Relaxed crystal structures

HgNbS2 (P63/mmc), relaxed in r2SCAN+rVV10:
{"group": "P6_3/mmc", "cell": {"a": 3.317, "c": 17.503}, "sites": [["Hg", "2a", 0, 0, 0], ["Nb", "2c", "1/3", "2/3", 0.25], ["S", "4f", "1/3", "2/3", 0.6608]]}

TlMoS2 (P63/mmc), relaxed in r2SCAN+rVV10:
{"group": "P6_3/mmc", "cell": {"a": 3.209, "c": 18.028}, "sites": [["Tl", "2a", 0, 0, 0], ["Mo", "2c", "1/3", "2/3", 0.25], ["S", "4f", "1/3", "2/3", 0.6635]]}

TlMoSe2 (P63/mmc), relaxed in r2SCAN+rVV10:
{"group": "P6_3/mmc", "cell": {"a": 3.318, "c": 18.752}, "sites": [["Tl", "2a", 0, 0, 0], ["Mo", "2c", "1/3", "2/3", 0.25], ["Se", "4f", "1/3", "2/3", 0.6611]]}

Sc2CI (P63/mmc), relaxed in r2SCAN+rVV10:
{"group": "P6_3/mmc", "cell": {"a": 3.564, "c": 13.549}, "sites": [["C", "2a", 0, 0, 0], ["I", "2c", "1/3", "2/3", 0.25], ["Sc", "4f", "1/3", "2/3", 0.5823]]}

CoO(OH) (P63mc), no spin, relaxed in r2SCAN+rVV10:
{"group": "P6_3mc", "cell": {"a": 2.839, "c": 8.72}, "sites": [["Co", "2a", 0, 0, 0], ["H", "2b", "1/3", "2/3", 0.2339], ["O", "2b", "1/3", "2/3", 0.1112], ["O", "2b", "1/3", "2/3", 0.3921]]}

CsRhO2 (P63/mmc), relaxed in r2SCAN:
{"group": "P6_3/mmc", "cell": {"a": 3.326, "c": 12.37}, "sites": [["Rh", "2a", 0, 0, 0], ["Cs", "2c", "1/3", "2/3", 0.25], ["O", "4f", "1/3", "2/3", 0.572]]}

CoAuO2 (P63/mmc), no spin, relaxed in r2SCAN+rVV10:
{"group": "P6_3/mmc", "cell": {"a": 2.87, "c": 12.145}, "sites": [["Co", "2a", 0, 0, 0], ["Au", "2c", "1/3", "2/3", 0.25], ["O", "4f", "1/3", "2/3", 0.078]]}

CsTaS2 (P63/mmc), relaxed in r2SCAN+rVV10:
{"group": "P6_3/mmc", "cell": {"a": 3.507, "c": 16.485}, "sites": [["Cs", "2a", 0, 0, 0], ["Ta", "2c", "1/3", "2/3", 0.25], ["S", "4f", "1/3", "2/3", 0.6589]]}

HgPtO2 (P63/mmc), relaxed in r2SCAN+rVV10:
{"group": "P6_3/mmc", "cell": {"a": 3.135, "c": 14.878}, "sites": [["Pt", "2a", 0, 0, 0], ["Hg", "2c", "1/3", "2/3", 0.25], ["O", "4f", "1/3", "2/3", 0.0636]]}

KCoO2 (P63/mmc), relaxed in r2SCAN:
{"group": "P6_3/mmc", "cell": {"a": 2.957, "c": 11.586}, "sites": [["Co", "2a", 0, 0, 0], ["K", "2c", "1/3", "2/3", 0.25], ["O", "4f", "1/3", "2/3", 0.5819]]}

RhO(OH) (P63mc), no spin, relaxed in r2SCAN+rVV10:
{"group": "P6_3mc", "cell": {"a": 3.111, "c": 8.766}, "sites": [["Rh", "2a", 0, 0, 0], ["H", "2b", "1/3", "2/3", 0.2345], ["O", "2b", "1/3", "2/3", 0.1122], ["O", "2b", "1/3", "2/3", 0.3906]]}

TlTaS2 (P63/mmc), relaxed in r2SCAN+rVV10:
{"group": "P6_3/mmc", "cell": {"a": 3.341, "c": 17.1}, "sites": [["Tl", "2a", 0, 0, 0], ["Ta", "2c", "1/3", "2/3", 0.25], ["S", "4f", "1/3", "2/3", 0.6594]]}

KNbO2 (P21/m), relaxed in r2SCAN+rVV10:
{"group": "P2_1/m", "cell": {"a": 5.346, "b": 3.02, "c": 6.636, "beta": 107.01}, "sites": [["Nb", "2e", 0.2112, 0.25, -0.0019], ["K", "2e", 0.7324, 0.25, 0.4865], ["O", "2e", 0.9833, 0.25, 0.2247], ["O", "2e", 0.5248, 0.25, 0.8338]]}

KNbO2 (P-6m2), relaxed in r2SCAN+rVV10:
{"group": "P-6m2", "cell": {"a": 2.999, "c": 6.409}, "sites": [["Nb", "1a", 0, 0, 0], ["K", "1f", "2/3", "1/3", 0.5], ["O", "2h", "1/3", "2/3", 0.2]]}
